Relaxed structures from a DFT study of Zr(NMe2)4 adsorbed on Si(100)-(2×1), with one H on each dimer atom

They can include metastable forms and reference structures, such as a clean host or a free molecule. Learned potentials proposed many of the starting structures, and made any amorphous part.

A slab (C8H48N4Si56Zr), relaxed in r2SCAN+rVV10 with the first 32 atoms held:
117
Lattice="10.8715 0 0 0 10.8715 0 0 0 34" pbc="T T F"
H 0.806 0.806 5.006
H 6.239 0.804 5
H 1.912 1.912 5.006
H 7.35 1.914 5
H 3.524 3.524 5.006
H 8.957 3.522 5
H 4.63 4.63 5.006
H 10.068 4.632 5
H 0.804 6.239 5
H 6.242 6.242 5.006
H 7.348 7.348 5.006
H 1.914 7.35 5
H 3.522 8.957 5
H 8.959 8.959 5.006
H 4.632 10.068 5
H 10.066 10.066 5.006
Si 0 0 5.928
Si 5.436 0 5.928
Si 2.718 2.718 5.928
Si 8.154 2.718 5.928
Si 0 5.436 5.928
Si 5.436 5.436 5.928
Si 2.718 8.154 5.928
Si 8.154 8.154 5.928
Si 4.077 1.359 7.287
Si 9.513 1.359 7.287
Si 1.359 4.077 7.287
Si 6.795 4.077 7.287
Si 4.077 6.795 7.287
Si 9.513 6.795 7.287
Si 1.359 9.513 7.287
Si 6.795 9.513 7.287
Si 8.131 0.025 8.642
Si 5.457 2.696 8.644
Si 10.847 2.743 8.644
Si 8.178 5.413 8.644
Si 2.696 5.458 8.644
Si 0.025 8.128 8.643
Si 5.413 8.175 8.644
Si 2.741 10.849 8.643
Si 1.36 1.362 9.916
Si 4.076 4.077 9.922
Si 6.796 6.793 9.919
Si 9.513 9.512 9.911
Si 6.796 1.363 10.082
Si 9.516 4.082 10.087
Si 1.359 6.79 10.086
Si 4.074 9.509 10.082
Si 2.71 2.725 11.238
Si 5.441 5.431 11.239
Si 8.155 8.157 11.229
Si 0.004 10.867 11.224
Si 5.435 0.001 11.473
Si 8.155 2.724 11.483
Si 0.003 5.436 11.497
Si 2.717 8.147 11.486
Si 9.593 1.283 12.707
Si 3.999 1.431 12.71
Si 6.725 4.154 12.74
Si 4.157 6.714 12.726
Si 9.435 6.878 12.726
Si 6.868 9.442 12.715
Si 1.279 9.583 12.723
Si 1.436 4.003 12.751
Si 2.219 0.496 13.934
Si 0.511 2.188 13.94
Si 4.932 3.207 13.94
Si 7.648 5.96 13.948
Si 5.941 7.657 13.939
Si 10.351 8.674 13.944
Si 8.652 10.381 13.929
Si 3.244 4.923 13.957
H 2.598 0.121 15.33
H 0.123 2.506 15.344
H 5.288 2.793 15.329
H 5.559 8.047 15.328
H 10.71 8.308 15.344
H 8.271 10.787 15.314
H 2.902 5.307 15.358
H 8.032 5.636 15.355
H 0.271 5.731 15.462
H 10.021 4.532 16.123
H 5.752 5.225 16.151
H 7.613 3.427 16.365
C 10.856 5.188 16.382
H 0.842 4.549 16.648
H 8.324 8.204 16.634
H 1.105 7.522 16.958
C 5.86 5.341 17.245
H 7.106 9.297 17.303
C 7.581 3.668 17.441
N 10.497 6.086 17.448
H 5.596 6.37 17.496
C 8.093 8.848 17.494
H 8.834 9.665 17.49
H 5.117 4.67 17.703
N 7.195 5.042 17.687
H 8.583 3.466 17.848
C 0.726 6.949 17.819
H 6.893 2.956 17.919
H 1.577 6.38 18.226
Zr 8.72 6.14 18.522
H 0.414 7.676 18.578
N 8.118 8.092 18.728
H 6.814 9.357 19.805
C 7.817 8.912 19.877
H 8.53 9.744 19.982
N 9.025 5.437 20.43
H 0.138 6.123 20.534
H 7.119 4.585 20.647
H 7.858 8.314 20.789
C 10.281 5.572 21.135
C 8.052 4.695 21.205
H 10.724 4.592 21.373
H 8.416 3.688 21.459
H 10.156 6.112 22.085
H 7.82 5.203 22.153

A slab (C8H48N4Si56Zr), relaxed in r2SCAN+rVV10 with the first 32 atoms held:
117
Lattice="10.8715 0 0 0 10.8715 0 0 0 34" pbc="T T F"
H 0.806 0.806 5.006
H 6.239 0.804 5
H 1.912 1.912 5.006
H 7.35 1.914 5
H 3.524 3.524 5.006
H 8.957 3.522 5
H 4.63 4.63 5.006
H 10.068 4.632 5
H 0.804 6.239 5
H 6.242 6.242 5.006
H 7.348 7.348 5.006
H 1.914 7.35 5
H 3.522 8.957 5
H 8.959 8.959 5.006
H 4.632 10.068 5
H 10.066 10.066 5.006
Si 0 0 5.928
Si 5.436 0 5.928
Si 2.718 2.718 5.928
Si 8.154 2.718 5.928
Si 0 5.436 5.928
Si 5.436 5.436 5.928
Si 2.718 8.154 5.928
Si 8.154 8.154 5.928
Si 4.077 1.359 7.287
Si 9.513 1.359 7.287
Si 1.359 4.077 7.287
Si 6.795 4.077 7.287
Si 4.077 6.795 7.287
Si 9.513 6.795 7.287
Si 1.359 9.513 7.287
Si 6.795 9.513 7.287
Si 8.132 0.021 8.644
Si 5.46 2.693 8.643
Si 10.849 2.743 8.642
Si 8.177 5.415 8.644
Si 2.692 5.461 8.643
Si 0.022 8.131 8.645
Si 5.414 8.176 8.644
Si 2.743 10.847 8.643
Si 1.36 1.359 9.913
Si 4.076 4.079 9.911
Si 6.797 6.798 9.921
Si 9.512 9.511 9.923
Si 6.796 1.356 10.083
Si 9.515 4.081 10.083
Si 1.357 6.796 10.086
Si 4.077 9.509 10.085
Si 0.004 0.002 11.23
Si 2.719 2.719 11.225
Si 5.432 5.437 11.227
Si 8.155 8.152 11.246
Si 8.157 2.719 11.477
Si -0.001 5.44 11.491
Si 2.716 8.153 11.489
Si 5.439 10.865 11.484
Si 9.591 1.286 12.718
Si 4.001 1.433 12.711
Si 1.44 4 12.72
Si 6.719 4.152 12.71
Si 4.151 6.715 12.726
Si 9.438 6.873 12.745
Si 6.87 9.435 12.739
Si 1.28 9.591 12.728
Si 2.213 0.513 13.936
Si 0.508 2.216 13.938
Si 4.939 3.213 13.929
Si 3.239 4.912 13.936
Si 7.638 5.933 13.945
Si 8.665 10.376 13.945
Si 5.935 7.641 13.952
Si 10.364 8.673 13.956
H 2.612 0.147 15.326
H 0.123 2.611 15.326
H 5.317 2.836 15.324
H 2.882 5.258 15.34
H 7.997 5.511 15.33
H 5.537 8.011 15.342
H 8.303 10.775 15.337
H 10.751 8.343 15.362
H 2.323 7.885 15.496
H 0.58 6.116 16.217
H 7.947 8.347 16.186
C 2.509 8.022 16.578
H 0.091 0.128 16.748
H 2.834 9.053 16.732
H 9.032 7.1 16.811
H 3.345 7.355 16.838
C 8.335 7.885 17.113
C 0.897 6.367 17.244
H 1.37 1.237 17.254
N 1.339 7.739 17.366
H 1.685 5.654 17.529
C 0.45 0.737 17.591
H 7.474 7.399 17.601
H 7.588 10.399 17.56
H 10.566 1.519 17.767
H 0.04 6.172 17.907
N 8.976 8.85 17.966
C 8.054 9.875 18.408
Zr 0.087 8.833 18.58
N 0.675 10.789 18.763
H 7.238 9.456 19.018
H 8.572 10.626 19.013
H 2.1 1.18 19.68
C 1.138 0.689 19.892
H 0.425 1.482 20.163
H 1.982 6.957 20.219
N 0.198 8.029 20.47
H 1.273 0.042 20.76
C 1.206 7.121 20.97
H 9.26 8.935 21.037
H 0.778 6.142 21.236
C 10.014 8.25 21.435
H 9.5 7.314 21.703
H 1.692 7.515 21.875
H 10.403 8.688 22.366

A slab (C8H48N4Si56Zr), relaxed in r2SCAN+rVV10 with the first 32 atoms held:
117
Lattice="10.8715 0 0 0 10.8715 0 0 0 34" pbc="T T F"
H 0.806 0.806 5.006
H 6.239 0.804 5
H 1.912 1.912 5.006
H 7.35 1.914 5
H 3.524 3.524 5.006
H 8.957 3.522 5
H 4.63 4.63 5.006
H 10.068 4.632 5
H 0.804 6.239 5
H 6.242 6.242 5.006
H 7.348 7.348 5.006
H 1.914 7.35 5
H 3.522 8.957 5
H 8.959 8.959 5.006
H 4.632 10.068 5
H 10.066 10.066 5.006
Si 0 0 5.928
Si 5.436 0 5.928
Si 2.718 2.718 5.928
Si 8.154 2.718 5.928
Si 0 5.436 5.928
Si 5.436 5.436 5.928
Si 2.718 8.154 5.928
Si 8.154 8.154 5.928
Si 4.077 1.359 7.287
Si 9.513 1.359 7.287
Si 1.359 4.077 7.287
Si 6.795 4.077 7.287
Si 4.077 6.795 7.287
Si 9.513 6.795 7.287
Si 1.359 9.513 7.287
Si 6.795 9.513 7.287
Si 8.13 0.024 8.642
Si 5.457 2.695 8.645
Si 10.851 2.74 8.644
Si 8.179 5.413 8.642
Si 2.696 5.458 8.644
Si 0.025 8.129 8.644
Si 5.41 8.179 8.643
Si 2.74 10.849 8.644
Si 1.362 1.361 9.922
Si 4.075 4.076 9.922
Si 6.794 6.796 9.91
Si 9.513 9.514 9.914
Si 6.791 1.356 10.084
Si 9.517 4.08 10.082
Si 1.364 6.794 10.086
Si 4.072 9.512 10.086
Si 2.718 2.719 11.246
Si 5.437 5.44 11.229
Si 8.149 8.156 11.224
Si 0.002 10.869 11.23
Si 8.155 2.72 11.473
Si 0.007 5.435 11.487
Si 2.719 8.152 11.494
Si 5.428 10.87 11.487
Si 9.586 1.286 12.711
Si 4 1.435 12.739
Si 1.439 4.004 12.744
Si 6.722 4.152 12.71
Si 4.16 6.715 12.732
Si 9.437 6.876 12.709
Si 6.862 9.43 12.721
Si 1.278 9.587 12.732
Si 0.496 2.207 13.945
Si 4.943 3.229 13.945
Si 7.664 5.933 13.928
Si 10.338 8.675 13.931
Si 8.644 10.377 13.926
Si 2.204 0.504 13.953
Si 3.239 4.93 13.958
Si 5.955 7.635 13.953
H 2.576 0.114 15.345
H 0.083 2.572 15.333
H 5.349 2.864 15.336
H 8.084 5.53 15.302
H 10.662 8.317 15.338
H 8.272 10.752 15.324
H 2.911 5.324 15.363
H 2.355 7.822 15.393
H 5.59 8.01 15.352
H 0.647 6.012 16.113
H 3.187 2.355 16.418
C 2.474 8.016 16.476
H 3.49 8.38 16.638
H 1.846 3.474 16.711
H 1.77 8.826 16.726
C 0.885 6.332 17.143
H 6.957 6.649 17.09
C 2.612 2.871 17.204
H 6.197 5.057 17.212
N 2.234 6.837 17.261
H 0.134 7.081 17.435
H 2.1 2.09 17.788
H 0.739 5.459 17.796
C 6.474 5.948 17.786
H 5.163 2.441 18.02
N 3.454 3.7 18.027
N 5.312 6.542 18.406
H 6.061 8.518 18.443
Zr 3.434 5.704 18.487
H 7.236 5.652 18.526
C 4.48 2.947 18.719
C 5.643 7.756 19.119
H 5.096 3.61 19.343
H 4.054 2.179 19.382
H 4.754 8.184 19.591
H 6.386 7.58 19.913
H 2.166 7.974 20.032
N 2.666 5.966 20.389
C 2.14 7.235 20.839
H 2.982 4.003 21.064
H 1.093 7.149 21.171
C 2.588 4.958 21.422
H 1.55 4.786 21.747
H 2.714 7.643 21.686
H 3.163 5.243 22.316

A slab (C8H48N4Si56Zr), relaxed in r2SCAN+rVV10 with the first 32 atoms held:
117
Lattice="10.8715 0 0 0 10.8715 0 0 0 34" pbc="T T F"
H 0.806 0.806 5.006
H 6.239 0.804 5
H 1.912 1.912 5.006
H 7.35 1.914 5
H 3.524 3.524 5.006
H 8.957 3.522 5
H 4.63 4.63 5.006
H 10.068 4.632 5
H 0.804 6.239 5
H 6.242 6.242 5.006
H 7.348 7.348 5.006
H 1.914 7.35 5
H 3.522 8.957 5
H 8.959 8.959 5.006
H 4.632 10.068 5
H 10.066 10.066 5.006
Si 0 0 5.928
Si 5.436 0 5.928
Si 2.718 2.718 5.928
Si 8.154 2.718 5.928
Si 0 5.436 5.928
Si 5.436 5.436 5.928
Si 2.718 8.154 5.928
Si 8.154 8.154 5.928
Si 4.077 1.359 7.287
Si 9.513 1.359 7.287
Si 1.359 4.077 7.287
Si 6.795 4.077 7.287
Si 4.077 6.795 7.287
Si 9.513 6.795 7.287
Si 1.359 9.513 7.287
Si 6.795 9.513 7.287
Si 8.13 0.025 8.644
Si 5.459 2.696 8.645
Si 10.845 2.744 8.642
Si 8.177 5.41 8.644
Si 2.695 5.458 8.645
Si 0.025 8.13 8.643
Si 5.416 8.175 8.643
Si 2.74 10.849 8.643
Si 1.357 1.364 9.912
Si 4.078 4.078 9.921
Si 6.796 6.789 9.919
Si 9.514 9.513 9.914
Si 6.798 1.364 10.086
Si 9.509 4.074 10.089
Si 1.357 6.791 10.085
Si 4.081 9.513 10.078
Si 10.868 0.009 11.226
Si 2.715 2.719 11.23
Si 5.438 5.434 11.243
Si 8.162 8.146 11.227
Si 5.439 0.002 11.479
Si 8.152 2.719 11.501
Si 10.867 5.432 11.488
Si 2.723 8.152 11.474
Si 9.588 1.277 12.74
Si 4.001 1.436 12.718
Si 1.43 3.997 12.726
Si 6.718 4.159 12.747
Si 4.15 6.721 12.727
Si 9.436 6.866 12.733
Si 6.875 9.431 12.706
Si 1.292 9.595 12.698
Si 2.219 0.498 13.935
Si 0.518 2.199 13.946
Si 4.91 3.229 13.943
Si 3.212 4.934 13.944
Si 5.938 7.661 13.938
Si 10.389 8.663 13.919
Si 8.668 10.335 13.933
Si 7.641 5.956 13.964
H 2.595 0.11 15.328
H 0.16 2.566 15.348
H 5.248 2.84 15.343
H 2.831 5.307 15.339
H 5.552 8.085 15.316
H 10.804 8.337 15.312
H 8.288 10.637 15.341
H 8.016 5.585 15.366
H 8.651 2.176 15.539
H 10.541 5.856 15.503
H 7.464 3.341 16.134
C 8.004 2.422 16.395
H 7.253 1.619 16.48
H 0.215 4.534 16.547
C 10.77 5.578 16.547
H 5.195 5.606 16.577
H 8.866 7.596 16.683
H 0.754 6.197 16.858
H 6.365 6.763 17.227
H 10.17 1.068 17.269
N 9.641 5.753 17.421
C 5.679 5.96 17.505
N 8.759 2.6 17.617
C 9.254 7.133 17.607
H 4.93 3.421 17.713
C 9.444 1.401 18.027
H 10.091 7.754 17.959
H 4.884 6.398 18.129
H 8.744 0.564 18.185
N 6.378 4.9 18.183
Zr 8.386 4.459 18.406
H 8.456 7.213 18.362
C 5.49 3.823 18.572
H 9.983 1.573 18.961
H 6.055 2.988 19.007
H 4.755 4.145 19.325
H 0.089 4.7 19.971
N 8.926 4.392 20.391
C 10.296 4.56 20.828
H 6.993 4.109 21.16
H 10.652 3.685 21.392
C 8.023 4.221 21.508
H 10.41 5.437 21.485
H 8.276 3.331 22.104
H 8.049 5.085 22.189

A slab (C8H48N4Si56Zr), relaxed in r2SCAN+rVV10 with the first 32 atoms held:
117
Lattice="10.8715 0 0 0 10.8715 0 0 0 34" pbc="T T F"
H 0.806 0.806 5.006
H 6.239 0.804 5
H 1.912 1.912 5.006
H 7.35 1.914 5
H 3.524 3.524 5.006
H 8.957 3.522 5
H 4.63 4.63 5.006
H 10.068 4.632 5
H 0.804 6.239 5
H 6.242 6.242 5.006
H 7.348 7.348 5.006
H 1.914 7.35 5
H 3.522 8.957 5
H 8.959 8.959 5.006
H 4.632 10.068 5
H 10.066 10.066 5.006
Si 0 0 5.928
Si 5.436 0 5.928
Si 2.718 2.718 5.928
Si 8.154 2.718 5.928
Si 0 5.436 5.928
Si 5.436 5.436 5.928
Si 2.718 8.154 5.928
Si 8.154 8.154 5.928
Si 4.077 1.359 7.287
Si 9.513 1.359 7.287
Si 1.359 4.077 7.287
Si 6.795 4.077 7.287
Si 4.077 6.795 7.287
Si 9.513 6.795 7.287
Si 1.359 9.513 7.287
Si 6.795 9.513 7.287
Si 8.131 0.022 8.637
Si 5.452 2.702 8.639
Si 10.857 2.741 8.645
Si 2.691 5.458 8.644
Si 0.032 8.12 8.638
Si 5.412 8.178 8.644
Si 8.174 5.416 8.651
Si 2.739 10.852 8.651
Si 1.368 1.374 9.937
Si 4.07 4.079 9.922
Si 6.777 6.788 9.928
Si 9.521 9.505 9.895
Si 6.793 1.367 10.064
Si 9.534 4.086 10.082
Si 1.364 6.793 10.093
Si 4.065 9.499 10.086
Si 8.164 8.151 11.212
Si 0.002 10.858 11.216
Si 2.722 2.743 11.275
Si 5.395 5.446 11.251
Si 5.429 0.008 11.451
Si 8.168 2.721 11.451
Si 0.018 5.436 11.513
Si 2.737 8.114 11.506
Si 9.576 1.269 12.69
Si 4.016 1.425 12.729
Si 6.738 4.157 12.674
Si 9.433 6.878 12.735
Si 6.869 9.452 12.665
Si 1.285 9.571 12.705
Si 1.434 4.005 12.805
Si 4.075 6.622 12.809
Si 5.912 7.678 13.845
Si 2.213 0.482 13.925
Si 0.493 2.155 13.915
Si 5.026 3.183 13.925
Si 7.591 5.975 13.893
Si 10.338 8.696 13.93
Si 8.627 10.379 13.913
Si 3.212 4.726 14.242
H 10.018 4.774 15.11
H 1.868 7.208 15.092
H 2.564 0.093 15.325
H 0.129 2.462 15.329
H 5.516 2.747 15.271
H 2.708 3.48 15.337
H 7.833 5.613 15.321
H 5.664 8.11 15.258
H 10.692 8.354 15.344
H 8.246 10.761 15.309
H 3.506 7.752 15.448
H 0.52 5.728 15.656
N 3.132 5.687 15.835
C 2.703 7.094 15.784
H 5.268 5.845 15.936
C 10.475 5.225 16.005
H 9.805 6.019 16.363
C 4.415 5.558 16.56
H 9.084 3.042 16.65
H 4.275 1.876 16.829
H 2.382 7.414 16.78
H 4.579 4.514 16.865
N 10.772 4.242 17.014
Zr 1.921 4.215 17.169
C 9.601 3.548 17.481
H 4.396 6.183 17.453
H 3.411 0.558 17.624
C 3.747 1.599 17.741
H 8.88 4.241 17.94
N 2.635 2.486 17.974
H 9.87 2.792 18.219
H 0.503 6.626 18.447
H 4.462 1.617 18.579
N 2.2 5.444 18.828
H 1.401 1.12 19.026
C 1.867 2.108 19.146
C 1.32 6.54 19.168
H 1.851 7.507 19.189
H 1.067 2.833 19.339
H 3.912 4.471 19.553
C 3.272 5.325 19.789
H 3.909 6.225 19.819
H 2.494 2.08 20.05
H 0.87 6.405 20.164
H 2.884 5.182 20.81

A slab (C8H48N4Si56Zr), relaxed in r2SCAN+rVV10 with the first 32 atoms held:
117
Lattice="10.8715 0 0 0 10.8715 0 0 0 34" pbc="T T F"
H 0.806 0.806 5.006
H 6.239 0.804 5
H 1.912 1.912 5.006
H 7.35 1.914 5
H 3.524 3.524 5.006
H 8.957 3.522 5
H 4.63 4.63 5.006
H 10.068 4.632 5
H 0.804 6.239 5
H 6.242 6.242 5.006
H 7.348 7.348 5.006
H 1.914 7.35 5
H 3.522 8.957 5
H 8.959 8.959 5.006
H 4.632 10.068 5
H 10.066 10.066 5.006
Si 0 0 5.928
Si 5.436 0 5.928
Si 2.718 2.718 5.928
Si 8.154 2.718 5.928
Si 0 5.436 5.928
Si 5.436 5.436 5.928
Si 2.718 8.154 5.928
Si 8.154 8.154 5.928
Si 4.077 1.359 7.287
Si 9.513 1.359 7.287
Si 1.359 4.077 7.287
Si 6.795 4.077 7.287
Si 4.077 6.795 7.287
Si 9.513 6.795 7.287
Si 1.359 9.513 7.287
Si 6.795 9.513 7.287
Si 8.123 0.03 8.637
Si 5.455 2.697 8.647
Si 10.866 2.735 8.647
Si 8.164 5.419 8.646
Si 2.697 5.456 8.644
Si 0.031 8.123 8.638
Si 5.416 8.166 8.644
Si 2.736 10.863 8.648
Si 4.072 4.079 9.93
Si 6.77 6.777 9.949
Si 9.514 9.512 9.887
Si 1.388 1.386 9.96
Si 6.787 1.359 10.083
Si 9.511 4.073 10.054
Si 1.369 6.79 10.085
Si 4.082 9.518 10.058
Si 8.159 8.159 11.208
Si 10.87 10.864 11.206
Si 2.77 2.734 11.315
Si 5.415 5.399 11.29
Si 5.411 0.001 11.475
Si 8.146 2.741 11.456
Si 10.863 5.422 11.458
Si 2.735 8.171 11.465
Si 9.562 1.273 12.667
Si 4.168 6.756 12.749
Si 9.445 6.876 12.689
Si 6.879 9.451 12.688
Si 1.278 9.587 12.701
Si 4.07 1.452 12.796
Si 1.403 3.996 12.752
Si 6.698 4.1 12.752
Si 2.203 0.503 13.914
Si 0.463 2.167 13.909
Si 7.671 5.922 13.892
Si 6.003 7.66 13.927
Si 10.354 8.668 13.917
Si 8.657 10.372 13.918
Si 2.58 5.587 14.03
Si 5.333 2.861 14.224
H 1.515 6.633 14.196
H 6.414 1.878 14.616
H 2.458 0.104 15.333
H 0.007 2.473 15.299
H 8.109 5.598 15.278
H 5.674 8.09 15.322
H 10.714 8.3 15.323
H 8.292 10.752 15.318
H 4.62 0.692 15.699
N 2.888 5.266 15.816
H 0.741 5.168 15.877
H 3.949 7.098 16.02
H 1.571 3.629 16.163
C 1.616 4.702 16.349
H 2.205 7.237 16.3
C 3.082 6.597 16.451
H 6.026 0.161 16.625
C 5.026 0.615 16.704
Zr 4.632 3.866 16.918
H 8.45 4.604 17.061
H 7.29 6.732 17.107
H 7.544 3.097 17.242
N 6.373 4.845 17.343
H 4.39 10.786 17.269
N 5.084 1.903 17.352
H 1.573 4.875 17.422
H 3.226 6.468 17.527
C 7.615 4.127 17.591
H 5.585 6.793 17.554
C 6.513 6.24 17.708
H 2.454 2.295 18.307
H 6.587 1.272 18.699
C 5.589 1.734 18.709
N 3.506 4.079 18.667
H 7.865 4.123 18.663
H 6.797 6.346 18.766
C 2.527 3.088 19.057
H 5.668 2.689 19.232
H 1.52 3.519 19.185
H 4.93 1.082 19.302
H 4.458 5.786 19.444
C 3.67 5.074 19.7
H 2.745 5.649 19.878
H 2.795 2.617 20.014
H 3.943 4.614 20.663
